Relaxed crystal structures

FeSbO3 (R-3), relaxed in r2SCAN+U:
{"group": "R-3", "cell": {"a": 5.088, "c": 21.384}, "sites": [["Sb", "6c", 0, 0, 0.0963], ["Fe", "6c", 0, 0, 0.3332], ["O", "18f", 0.3396, -0.0002, 0.0519]]}

Fe4Sb2O9 (P321), relaxed in r2SCAN+U:
{"group": "P321", "cell": {"a": 5.065, "c": 9.494}, "sites": [["Fe", "2c", 0, 0, 0.1445], ["Fe", "2d", "1/3", "2/3", 0.1012], ["Sb", "2d", "1/3", "2/3", 0.6599], ["O", "3e", 0.3113, 0, 0], ["O", "6g", 0.0116, 0.6659, 0.2394]]}

YFeSb2O6 (P-31c), relaxed in r2SCAN+U:
{"group": "P-31c", "cell": {"a": 5.338, "c": 14.013}, "sites": [["Fe", "2a", 0, 0, 0.25], ["Y", "2d", "2/3", "1/3", 0.25], ["Sb", "4f", "1/3", "2/3", 0.399], ["O", "12i", 0.3039, 0.3273, 0.3322]]}

YSbO3 (R-3), relaxed in r2SCAN+U:
{"group": "R-3", "cell": {"a": 5.615, "c": 20.872}, "sites": [["Sb", "6c", 0, 0, 0.1008], ["Y", "6c", 0, 0, 0.3329], ["O", "18f", 0.3112, -0.001, 0.0564]]}

FeSbO3 (P21/c), relaxed in r2SCAN+U:
{"group": "P2_1/c", "cell": {"a": 9.187, "b": 5.19, "c": 5.535, "beta": 94.38}, "sites": [["Fe", "4e", 0.1097, 0.5046, 0.8109], ["Sb", "4e", 0.3119, 0.4984, 0.2764], ["O", "4e", 0.0888, 0.6404, 0.1802], ["O", "4e", 0.1827, 0.3066, 0.5444], ["O", "4e", 0.3113, 0.6376, 0.9177]]}

Fe12Sb2O21 (P2/c), relaxed in r2SCAN+U:
{"group": "P2/c", "cell": {"a": 28.27, "b": 5.05, "c": 5.418, "beta": 92.99}, "sites": [["Fe", "4g", 0.0276, 0.7499, 0.0328], ["Fe", "4g", 0.1034, 0.2497, 0.9334], ["Fe", "4g", 0.1586, 0.2504, 0.499], ["Fe", "4g", 0.2344, 0.7512, 0.3997], ["Fe", "4g", 0.2895, 0.7476, 0.9646], ["Fe", "4g", 0.3646, 0.2361, 0.8629], ["Sb", "4g", 0.4384, 0.2695, 0.4451], ["O", "2e", 0, 0.0552, 0.25], ["O", "4g", 0.04, 0.5974, 0.3926], ["O", "4g", 0.091, 0.0975, 0.5736], ["O", "4g", 0.131, 0.5552, 0.7161], ["O", "4g", 0.171, 0.0971, 0.8587], ["O", "4g", 0.222, 0.5966, 0.0403], ["O", "4g", 0.2619, 0.0553, 0.1827], ["O", "4g", 0.3023, 0.5988, 0.3261], ["O", "4g", 0.3528, 0.1027, 0.506], ["O", "4g", 0.3953, 0.5546, 0.6505], ["O", "4g", 0.4312, 0.0944, 0.7918]]}

Fe8Sb2O15 (R32), relaxed in r2SCAN+U:
{"group": "R32", "cell": {"a": 5.058, "c": 42.288}, "sites": [["Fe", "6c", 0, 0, 0.0345], ["Fe", "6c", 0, 0, 0.3527], ["Fe", "6c", 0, 0, 0.4193], ["Fe", "6c", 0, 0, 0.744], ["Sb", "6c", 0, 0, 0.1308], ["O", "9d", 0.3041, 0, 0], ["O", "18f", 0.0215, 0.6604, 0.0541], ["O", "18f", 0.9885, 0.3317, 0.1079]]}

Fe4Sb2O9 (Pbam), relaxed in r2SCANh:
{"group": "Pbam", "cell": {"a": 8.092, "b": 8.243, "c": 5.965}, "sites": [["Sb", "4g", 0.1886, 0.1778, 0], ["Fe", "4f", 0.5, 0, 0.2595], ["Fe", "4h", 0.3497, 0.3385, 0.5], ["O", "2b", 0, 0, 0.5], ["O", "8i", 0.3583, 0.2025, 0.239], ["O", "4h", 0.1308, 0.4031, 0.5], ["O", "4g", 0.1439, 0.4187, 0]]}

Y3FeO6 (Cmc21), relaxed in r2SCANh:
{"group": "Cmc2_1", "cell": {"a": 8.824, "b": 11.071, "c": 5.421}, "sites": [["Y", "8b", 0.1931, 0.1054, 0.4435], ["Y", "4a", 0, 0.3976, 0.3975], ["Fe", "4a", 0, 0.1925, -0.0257], ["O", "8b", 0.1578, 0.2639, 0.155], ["O", "8b", 0.3392, 0.0165, 0.1708], ["O", "4a", 0, 0.0395, 0.1295], ["O", "4a", 0, 0.2158, 0.6317]]}

Y17Fe6SbO36 (P1), relaxed in r2SCANh:
{"group": "P1", "cell": {"a": 7.096, "b": 21.345, "c": 5.424, "alpha": 89.93, "beta": 90.06, "gamma": 103.28}, "sites": [["Y", "1a", 0.0877, 0.0995, 0.4435], ["Y", "1a", 0.0753, 0.4332, 0.4404], ["Y", "1a", 0.0815, 0.7683, 0.443], ["Y", "1a", 0.6979, 0.3034, 0.4406], ["Y", "1a", 0.6947, 0.6406, 0.4455], ["Y", "1a", 0.6986, 0.9713, 0.4425], ["Y", "1a", 0.9139, 0.2332, 0.9419], ["Y", "1a", 0.9054, 0.5654, 0.9424], ["Y", "1a", 0.9084, 0.9017, 0.9433], ["Y", "1a", 0.2975, 0.0296, 0.9435], ["Y", "1a", 0.3026, 0.3604, 0.9421], ["Y", "1a", 0.2894, 0.6976, 0.9435], ["Y", "1a", 0.603, 0.1323, 0.3974], ["Y", "1a", 0.5962, 0.8005, 0.3976], ["Y", "1a", 0.3995, 0.2006, 0.8975], ["Y", "1a", 0.3817, 0.5363, 0.9026], ["Y", "1a", 0.3933, 0.8687, 0.8971], ["Sb", "1a", 0.5786, 0.4716, 0.4091], ["Fe", "1a", 0.8064, 0.0639, 0.9739], ["Fe", "1a", 0.813, 0.3951, 0.9795], ["Fe", "1a", 0.8, 0.7319, 0.9754], ["Fe", "1a", 0.1922, 0.2678, 0.4734], ["Fe", "1a", 0.1841, 0.605, 0.4736], ["Fe", "1a", 0.1892, 0.9365, 0.474], ["O", "1a", 0.8947, 0.1396, 0.1545], ["O", "1a", 0.9232, 0.4749, 0.1251], ["O", "1a", 0.887, 0.808, 0.1552], ["O", "1a", 0.5766, 0.0349, 0.154], ["O", "1a", 0.5781, 0.3612, 0.1352], ["O", "1a", 0.5702, 0.7026, 0.1557], ["O", "1a", 0.1067, 0.1913, 0.6545], ["O", "1a", 0.0995, 0.5283, 0.6488], ["O", "1a", 0.101, 0.8602, 0.6552], ["O", "1a", 0.4215, 0.2972, 0.6531], ["O", "1a", 0.4132, 0.6333, 0.6556], ["O", "1a", 0.4186, 0.9646, 0.6545], ["O", "1a", 0.3222, 0.1179, 0.1706], ["O", "1a", 0.333, 0.4538, 0.1796], ["O", "1a", 0.3162, 0.7861, 0.1705], ["O", "1a", 0.6467, 0.2237, 0.1692], ["O", "1a", 0.6342, 0.5584, 0.1801], ["O", "1a", 0.6396, 0.8926, 0.1704], ["O", "1a", 0.6771, 0.2142, 0.6693], ["O", "1a", 0.658, 0.5494, 0.6735], ["O", "1a", 0.6725, 0.8819, 0.6706], ["O", "1a", 0.3558, 0.1071, 0.6707], ["O", "1a", 0.3526, 0.445, 0.6702], ["O", "1a", 0.3486, 0.7753, 0.6701], ["O", "1a", 0.9569, 0.0123, 0.1286], ["O", "1a", 0.9695, 0.3464, 0.145], ["O", "1a", 0.9502, 0.6809, 0.133], ["O", "1a", 0.0494, 0.3179, 0.6428], ["O", "1a", 0.0282, 0.6537, 0.6323], ["O", "1a", 0.037, 0.9867, 0.6297], ["O", "1a", 0.7833, 0.0713, 0.6312], ["O", "1a", 0.8009, 0.3979, 0.6423], ["O", "1a", 0.7779, 0.7397, 0.6323], ["O", "1a", 0.2165, 0.2605, 0.1298], ["O", "1a", 0.2074, 0.5973, 0.1304], ["O", "1a", 0.212, 0.9281, 0.1318]]}

Y4Fe2O9 (P21/c), relaxed in r2SCANh:
{"group": "P2_1/c", "cell": {"a": 7.329, "b": 10.614, "c": 11.354, "beta": 107.92}, "sites": [["Y", "4e", 0.5201, 0.1198, 0.7773], ["Y", "4e", 0.0189, 0.1028, 0.7989], ["Y", "4e", 0.342, 0.1272, 0.4388], ["Y", "4e", 0.8333, 0.114, 0.4087], ["Fe", "4e", 0.2009, 0.1719, 0.1209], ["Fe", "4e", 0.6599, 0.1693, 0.1045], ["O", "4e", 0.7867, 0.2416, 0.7462], ["O", "4e", 0.233, 0.2443, 0.7709], ["O", "4e", 0.2113, 0.0019, 0.1496], ["O", "4e", 0.0668, 0.2401, 0.9696], ["O", "4e", 0.4294, 0.2386, 0.1097], ["O", "4e", 0.6277, 0.2402, 0.9497], ["O", "4e", 0.7022, 0.0086, 0.1716], ["O", "4e", 0.0811, 0.9898, 0.3952], ["O", "4e", 0.5616, 0.0015, 0.3923]]}

Y23Fe8SbO48 (P1), relaxed in r2SCANh:
{"group": "P1", "cell": {"a": 7.106, "b": 28.291, "c": 5.42, "alpha": 90.17, "beta": 90.23, "gamma": 102.72}, "sites": [["Y", "1a", 0.0877, 0.0746, 0.4435], ["Y", "1a", 0.095, 0.3292, 0.4456], ["Y", "1a", 0.0908, 0.5788, 0.4523], ["Y", "1a", 0.0867, 0.8295, 0.4577], ["Y", "1a", 0.7101, 0.2328, 0.4468], ["Y", "1a", 0.7055, 0.4822, 0.4494], ["Y", "1a", 0.7029, 0.7319, 0.4556], ["Y", "1a", 0.696, 0.9804, 0.4575], ["Y", "1a", 0.9225, 0.1793, 0.9444], ["Y", "1a", 0.9177, 0.4298, 0.9492], ["Y", "1a", 0.9136, 0.6793, 0.9549], ["Y", "1a", 0.9136, 0.931, 0.9655], ["Y", "1a", 0.305, 0.2763, 0.9463], ["Y", "1a", 0.3024, 0.526, 0.9512], ["Y", "1a", 0.2978, 0.7752, 0.9576], ["Y", "1a", 0.6158, 0.1053, 0.3996], ["Y", "1a", 0.6087, 0.3537, 0.4015], ["Y", "1a", 0.6049, 0.6033, 0.4073], ["Y", "1a", 0.6006, 0.8526, 0.4163], ["Y", "1a", 0.4074, 0.1561, 0.9044], ["Y", "1a", 0.4036, 0.4049, 0.902], ["Y", "1a", 0.4, 0.6546, 0.908], ["Y", "1a", 0.3929, 0.903, 0.9208], ["Sb", "1a", 0.3224, 0.0293, 0.9452], ["Fe", "1a", 0.8117, 0.0525, 0.9694], ["Fe", "1a", 0.8141, 0.3024, 0.978], ["Fe", "1a", 0.8102, 0.552, 0.9824], ["Fe", "1a", 0.8059, 0.8019, 0.9894], ["Fe", "1a", 0.2, 0.2043, 0.4771], ["Fe", "1a", 0.1971, 0.4559, 0.4804], ["Fe", "1a", 0.1933, 0.7056, 0.4866], ["Fe", "1a", 0.1857, 0.955, 0.4953], ["O", "1a", 0.9015, 0.1089, 0.1588], ["O", "1a", 0.8993, 0.3596, 0.16], ["O", "1a", 0.8957, 0.609, 0.1651], ["O", "1a", 0.8882, 0.859, 0.1721], ["O", "1a", 0.5708, 0.0345, 0.135], ["O", "1a", 0.5855, 0.2805, 0.1568], ["O", "1a", 0.5818, 0.5302, 0.1617], ["O", "1a", 0.5779, 0.7795, 0.1684], ["O", "1a", 0.1187, 0.1465, 0.657], ["O", "1a", 0.1117, 0.3985, 0.6601], ["O", "1a", 0.108, 0.6481, 0.6662], ["O", "1a", 0.1054, 0.8986, 0.683], ["O", "1a", 0.4285, 0.2273, 0.6569], ["O", "1a", 0.426, 0.4772, 0.661], ["O", "1a", 0.4225, 0.7269, 0.6669], ["O", "1a", 0.4181, 0.9813, 0.68], ["O", "1a", 0.3318, 0.0968, 0.1861], ["O", "1a", 0.329, 0.343, 0.1743], ["O", "1a", 0.3247, 0.5925, 0.1802], ["O", "1a", 0.3219, 0.8411, 0.1879], ["O", "1a", 0.6579, 0.1743, 0.1718], ["O", "1a", 0.6495, 0.4231, 0.1757], ["O", "1a", 0.646, 0.6727, 0.1819], ["O", "1a", 0.6396, 0.9218, 0.1901], ["O", "1a", 0.6839, 0.1656, 0.6741], ["O", "1a", 0.6823, 0.415, 0.6761], ["O", "1a", 0.6786, 0.6646, 0.682], ["O", "1a", 0.6723, 0.9153, 0.6912], ["O", "1a", 0.3741, 0.0818, 0.6883], ["O", "1a", 0.362, 0.3346, 0.6737], ["O", "1a", 0.3589, 0.5844, 0.6796], ["O", "1a", 0.3533, 0.8341, 0.6871], ["O", "1a", 0.9214, 0.0105, 0.1479], ["O", "1a", 0.9685, 0.2643, 0.1318], ["O", "1a", 0.9626, 0.5133, 0.1364], ["O", "1a", 0.9592, 0.7634, 0.1434], ["O", "1a", 0.0462, 0.2424, 0.6324], ["O", "1a", 0.044, 0.4939, 0.6369], ["O", "1a", 0.0397, 0.7433, 0.6434], ["O", "1a", 0.0173, 0.9924, 0.6123], ["O", "1a", 0.7862, 0.0593, 0.6283], ["O", "1a", 0.7929, 0.3079, 0.6347], ["O", "1a", 0.7879, 0.5576, 0.6395], ["O", "1a", 0.7849, 0.8075, 0.6458], ["O", "1a", 0.2238, 0.2004, 0.133], ["O", "1a", 0.2206, 0.4498, 0.1378], ["O", "1a", 0.2161, 0.6993, 0.144], ["O", "1a", 0.212, 0.942, 0.1689]]}

Y23Fe8SbO48 (P1), relaxed in r2SCAN+U:
{"group": "P1", "cell": {"a": 14.237, "b": 14.173, "c": 5.436, "alpha": 90.04, "beta": 90.24, "gamma": 102.76}, "sites": [["Y", "1a", 0.0439, 0.1493, 0.4435], ["Y", "1a", 0.549, 0.1584, 0.4425], ["Y", "1a", 0.0479, 0.6634, 0.4417], ["Y", "1a", 0.5476, 0.6569, 0.4458], ["Y", "1a", 0.354, 0.4658, 0.4445], ["Y", "1a", 0.857, 0.4644, 0.4446], ["Y", "1a", 0.3549, 0.9631, 0.4469], ["Y", "1a", 0.8512, 0.9624, 0.4465], ["Y", "1a", 0.4617, 0.3624, 0.9436], ["Y", "1a", 0.9602, 0.3558, 0.944], ["Y", "1a", 0.4592, 0.8574, 0.9453], ["Y", "1a", 0.9615, 0.8648, 0.954], ["Y", "1a", 0.6512, 0.0519, 0.9458], ["Y", "1a", 0.1507, 0.5514, 0.9446], ["Y", "1a", 0.6547, 0.5525, 0.9455], ["Y", "1a", 0.3106, 0.2109, 0.398], ["Y", "1a", 0.8042, 0.2065, 0.3985], ["Y", "1a", 0.304, 0.7065, 0.4006], ["Y", "1a", 0.8049, 0.7069, 0.4017], ["Y", "1a", 0.2041, 0.312, 0.9012], ["Y", "1a", 0.7038, 0.3103, 0.8975], ["Y", "1a", 0.2006, 0.8086, 0.9049], ["Y", "1a", 0.7027, 0.8088, 0.9012], ["Sb", "1a", 0.1663, 0.06, 0.9447], ["Fe", "1a", 0.4134, 0.108, 0.9647], ["Fe", "1a", 0.9017, 0.1026, 0.9758], ["Fe", "1a", 0.4063, 0.6037, 0.9757], ["Fe", "1a", 0.9078, 0.6051, 0.9757], ["Fe", "1a", 0.0996, 0.4082, 0.4757], ["Fe", "1a", 0.601, 0.4127, 0.4743], ["Fe", "1a", 0.0984, 0.9125, 0.4841], ["Fe", "1a", 0.5982, 0.911, 0.4772], ["O", "1a", 0.4516, 0.2211, 0.154], ["O", "1a", 0.9514, 0.2166, 0.1606], ["O", "1a", 0.4494, 0.7183, 0.1581], ["O", "1a", 0.9481, 0.7195, 0.1592], ["O", "1a", 0.2941, 0.0661, 0.1321], ["O", "1a", 0.7871, 0.0628, 0.1596], ["O", "1a", 0.2919, 0.5598, 0.1557], ["O", "1a", 0.7933, 0.5602, 0.156], ["O", "1a", 0.0608, 0.2916, 0.6563], ["O", "1a", 0.5564, 0.2978, 0.6556], ["O", "1a", 0.0574, 0.7986, 0.6725], ["O", "1a", 0.5549, 0.7961, 0.6577], ["O", "1a", 0.2144, 0.454, 0.6571], ["O", "1a", 0.7159, 0.4552, 0.6547], ["O", "1a", 0.2167, 0.961, 0.661], ["O", "1a", 0.7117, 0.9545, 0.6621], ["O", "1a", 0.1685, 0.1874, 0.1796], ["O", "1a", 0.6636, 0.1882, 0.1699], ["O", "1a", 0.1661, 0.6844, 0.1726], ["O", "1a", 0.6639, 0.6847, 0.1739], ["O", "1a", 0.3275, 0.348, 0.1712], ["O", "1a", 0.8275, 0.3462, 0.1706], ["O", "1a", 0.3267, 0.8474, 0.1736], ["O", "1a", 0.8228, 0.8443, 0.1766], ["O", "1a", 0.3424, 0.3313, 0.6721], ["O", "1a", 0.8428, 0.3295, 0.672], ["O", "1a", 0.3412, 0.8309, 0.6725], ["O", "1a", 0.8415, 0.8292, 0.6793], ["O", "1a", 0.1897, 0.1642, 0.6846], ["O", "1a", 0.6811, 0.1695, 0.6713], ["O", "1a", 0.1807, 0.6692, 0.6722], ["O", "1a", 0.6812, 0.6692, 0.6732], ["O", "1a", 0.4838, 0.0292, 0.1309], ["O", "1a", 0.9672, 0.0211, 0.1403], ["O", "1a", 0.483, 0.5267, 0.1317], ["O", "1a", 0.9853, 0.5286, 0.1328], ["O", "1a", 0.0224, 0.4828, 0.6348], ["O", "1a", 0.5238, 0.489, 0.6316], ["O", "1a", 0.0136, 0.9862, 0.6069], ["O", "1a", 0.5204, 0.988, 0.6307], ["O", "1a", 0.3972, 0.1176, 0.6228], ["O", "1a", 0.8938, 0.1171, 0.6319], ["O", "1a", 0.3952, 0.6159, 0.632], ["O", "1a", 0.898, 0.6156, 0.6309], ["O", "1a", 0.112, 0.3987, 0.1312], ["O", "1a", 0.6123, 0.4008, 0.1308], ["O", "1a", 0.11, 0.8823, 0.1582], ["O", "1a", 0.6095, 0.8998, 0.1339]]}
